Relaxed surfaces of SiAu2Te3 (Cc)

Miller indices refer to the conventional cell with roughly a = 7.0 Å, b = 13.3 Å, c = 7.1 Å, beta = 93.5°. A slab's termination, or an adsorbate's site, needn't be the most stable one. Unless it was free, the lattice is the bulk crystal's, which may come from another functional.

A (11-1) slab (12 Au, 6 Si and 18 Te atoms), relaxed in r2SCAN+rVV10 with the first 12 atoms held:
36
Lattice="7.61 0 0 3.1884 9.2743 0 0 0 27.4913" pbc="T T F"
Te 1.859 3.914 11.864
Au 6.078 8.895 12.051
Au 4.924 4.107 12.226
Te 3.482 9.208 12.729
Si 0.822 2.33 13.495
Te 7.94 7.009 13.644
Au 2.905 5.292 13.853
Te 6.145 3.107 14.418
Au 6.851 9.121 14.786
Si 6.66 5.509 15.178
Te 2.398 2.083 15.462
Te 4.408 6.577 15.628
Te 5.376 8.023 7.109
Te 3.36 4.32 7.5
Au 5.507 3.05 8.181
Au 7.683 7.445 8.178
Si 4.238 6.317 8.635
Te 7.84 1.903 8.782
Au 2.932 0.405 9.064
Te 9.672 7.174 9.776
Au 7.179 4.073 10.227
Si 6.724 0.37 10.454
Te 5.685 6.193 10.742
Te 4.455 1.439 10.947
Au 2.711 4.83 16.712
Te 9.321 9.111 16.662
Au 1.35 0.425 17.318
Te 7.771 5.141 17.481
Si 8.312 7.535 18.354
Te 4.46 2.985 18.626
Au 6.786 1.351 18.763
Si 2.55 1.48 19.149
Te 5.959 8.208 19.247
Au 3.234 5.111 19.519
Te 9.587 7.178 20.434
Te 8.399 2.418 20.536

A (11-1) slab (24 Au, 12 Si and 36 Te atoms), relaxed in r2SCAN+rVV10 with the first 30 atoms held:
72
Lattice="9.8071 0 0 4.8588 14.3931 0 0 0 28.4614" pbc="T T F"
Si 9.849 0.913 11.415
Si 7.375 8.11 11.415
Te 5.223 3.83 11.699
Te 12.556 11.027 11.699
Te 10.127 3.39 11.864
Te 7.653 10.587 11.864
Te 11.639 6.711 12.834
Te 9.165 13.908 12.834
Au 7.914 4.341 13.021
Au 5.44 11.537 13.021
Au 3.01 3.876 13.196
Au 10.343 11.072 13.196
Te 7.365 6.898 13.699
Te 4.891 14.094 13.699
Si 9.804 7.177 14.465
Si 7.33 14.373 14.465
Te 6.735 1.967 14.614
Te 4.261 9.164 14.614
Au 3.475 6.17 14.823
Au 10.808 13.366 14.823
Te 2.462 2.395 15.388
Te 9.795 9.592 15.388
Au 8.379 3.683 15.756
Au 5.904 10.88 15.756
Si 4.901 2.689 16.148
Si 12.234 9.886 16.148
Te 10.082 5.606 16.432
Te 7.608 12.803 16.432
Te 5.178 5.166 16.598
Te 12.511 12.363 16.598
Te 5.108 0.423 7.15
Te 6.891 4.739 8.058
Te 4.255 12.015 8.066
Au 3.771 2.434 8.199
Te 2.712 4.848 8.466
Au 6.665 2.083 8.639
Au 9.392 10.142 9.053
Te 9.808 12.718 9.09
Au 4.714 9.737 9.245
Si 4.88 5.178 9.552
Te 9.198 7.573 9.701
Si 12.278 12.605 9.744
Te 1.791 0.347 9.751
Au 8.476 4.165 10.012
Au 6.178 12.031 10.134
Te 7.436 0.57 10.745
Te 4.97 7.583 10.658
Au 3.574 1.821 11.069
Au 10.972 8.992 11.117
Te 6.647 8.712 17.64
Te 9.184 1.362 17.682
Au 3.047 6.279 17.717
Au 10.292 13.374 17.678
Au 7.794 5.388 17.925
Au 5.779 13.395 18.325
Te 4.912 1.499 18.449
Te 12.237 8.767 18.472
Si 4.873 9.152 19.322
Si 7.345 1.713 19.394
Au 8.293 7.754 19.548
Te 9.097 11.007 19.672
Au 1.058 1.378 19.758
Te 1.438 4.243 19.956
Si 9.18 5.657 20.008
Si 7.145 12.472 20.117
Te 7.071 4.164 20.245
Te 4.745 11.58 20.242
Au 3.275 5.998 20.524
Au 10.716 12.886 20.452
Te 5.029 7.721 21.341
Te 2.625 0.11 21.437
Te 7.396 0.34 21.428

A (110) slab (16 Au, 8 Si and 24 Te atoms), relaxed in r2SCAN+rVV10 with the first 16 atoms held:
48
Lattice="7.61 0 0 -0.1998 14.023 0 0 0 26.783" pbc="T T F"
Au 6.178 0.409 11.526
Au 6.078 7.421 11.526
Te 3.582 1.097 11.815
Te 3.482 8.109 11.815
Te 5.686 4.528 12.381
Te 5.586 11.539 12.381
Au 6.951 2.422 13.391
Au 6.851 9.433 13.391
Te 0.43 0.093 13.974
Te 0.33 7.104 13.974
Te 1.859 3.62 14.751
Te 1.759 10.631 14.751
Au 4.924 4.006 14.888
Au 4.824 11.018 14.888
Au 2.905 5.979 15.288
Au 2.805 12.991 15.288
Te 3.514 0.075 7.71
Te 3.619 7.032 7.698
Au 2.43 2.496 8.439
Te 5.229 3.398 8.383
Te 4.87 10.5 8.423
Au 5.911 5.977 8.812
Au 5.628 13.027 8.918
Au 0.185 3.967 9.245
Te 0.097 0.851 9.409
Te 0.078 7.877 9.424
Au 7.318 10.786 9.514
Si 2.411 6.923 9.777
Si 2.168 13.886 9.888
Si 4.201 3.321 10.692
Si 3.981 10.384 10.772
Te 2.024 4.672 10.99
Te 1.73 11.614 11.005
Te 4.431 8.082 15.643
Si 6.741 0.107 16.141
Te 4.407 1.114 16.054
Si 6.684 7.009 16.145
Si 0.977 3.637 17.094
Si 0.745 10.653 17.052
Te 6.206 4.728 17.182
Te 6.072 11.838 17.177
Au 3.534 9.536 17.619
Au 2.278 6.952 17.935
Au 2.452 13.927 17.876
Te 0.36 1.326 18.069
Te 0.047 8.398 18.077
Te 2.538 4.479 18.799
Te 2.234 11.443 18.941

A (201) slab (16 Au, 8 Si and 24 Te atoms), relaxed in r2SCAN+rVV10 with the first 18 atoms held:
48
Lattice="10.4213 0 0 1.7084 10.2803 0 0 0 26.3956" pbc="T T F"
Si 9.807 0.754 10.947
Te 9.413 3.253 11.069
Te 1.883 0.331 11.469
Te 6.003 6.183 11.808
Au 6.278 0.579 12.046
Au 7.06 3.308 12.301
Si 10.378 7.521 12.506
Te 2.357 6.722 12.628
Te 10.37 10.053 13.029
Te 4.687 2.877 13.367
Au 9.626 4.068 13.605
Au 2.025 4.392 13.86
Si 6.724 6.974 14.065
Te 6.33 9.473 14.187
Te 9.221 6.551 14.588
Te 1.211 2.122 14.926
Au 3.195 6.798 15.164
Au 3.977 9.528 15.42
Te 2.946 3.144 6.304
Te 3.632 7.161 7.613
Au 1.231 1.804 7.82
Si 4.178 4.643 7.918
Te 6.657 4.689 7.866
Te 9.432 0.401 8.434
Au 7.593 2.317 8.384
Au 1.407 7.452 8.992
Te 5.332 0.516 9.463
Si 2.949 1.518 9.456
Au 3.931 8.47 9.898
Te 3.35 3.935 10.233
Au 0.93 4.952 10.159
Te 9.512 7.052 10.169
Au 6.619 8.523 10.76
Te 7.887 2.561 15.599
Si 5.538 3.47 15.639
Te 5.61 5.997 16.141
Te 11.845 8.949 16.314
Au 7.34 0.298 16.915
Au 6.337 9.288 16.963
Si 2.022 3.015 17.138
Te 1.892 5.458 17.541
Te 4.452 2.375 17.606
Au 10.052 6.771 17.606
Au 9.236 2.242 17.794
Si 3.233 9.729 17.787
Te 8.484 8.616 18.519
Te 0.982 1.638 19.062
Te 4.832 8.548 19.134

A (111) slab (12 Au, 6 Si and 18 Te atoms), relaxed in r2SCAN+rVV10 with the first 14 atoms held:
36
Lattice="7.61 0 0 -3.3882 9.5279 0 0 0 28.1078" pbc="T T F"
Te 4.751 2.592 11.738
Si -2.466 7.203 11.762
Te -0.891 9.13 12.23
Te 1.22 4.514 12.39
Si 3.472 3.948 13.401
Au -0.283 2.607 13.467
Te 4.615 6.173 14.058
Au -0.399 5.464 14.292
Au 0.374 8.207 14.376
Au 1.735 0.857 14.462
Te 6.281 0.475 14.613
Te 2.957 2.923 15.702
Te 1.463 6.835 16.346
Si 5.244 1.918 16.37
Te 4.42 7.831 7.348
Te 2.885 5.459 7.706
Te 4.326 0.194 7.832
Au -0.755 7.863 8.675
Si 3.203 9.399 8.975
Au 2.55 1.571 9.171
Te 0.001 2.116 9.16
Au 3.861 4.1 9.729
Au 1.391 6.385 9.709
Te -1.286 5.654 10.172
Te 2.824 8.183 11.217
Te -1.021 3.992 17.077
Te -1.973 8.588 17.147
Si 0.31 8.13 18.141
Au 3.876 6.877 18.32
Au 7.377 0.526 18.498
Te 4.77 0.898 18.711
Au 0.978 3.347 18.677
Au 4.751 4.14 18.94
Si 2.161 5.593 19.296
Te 0.214 6.859 20.306
Te 2.773 3.565 20.66
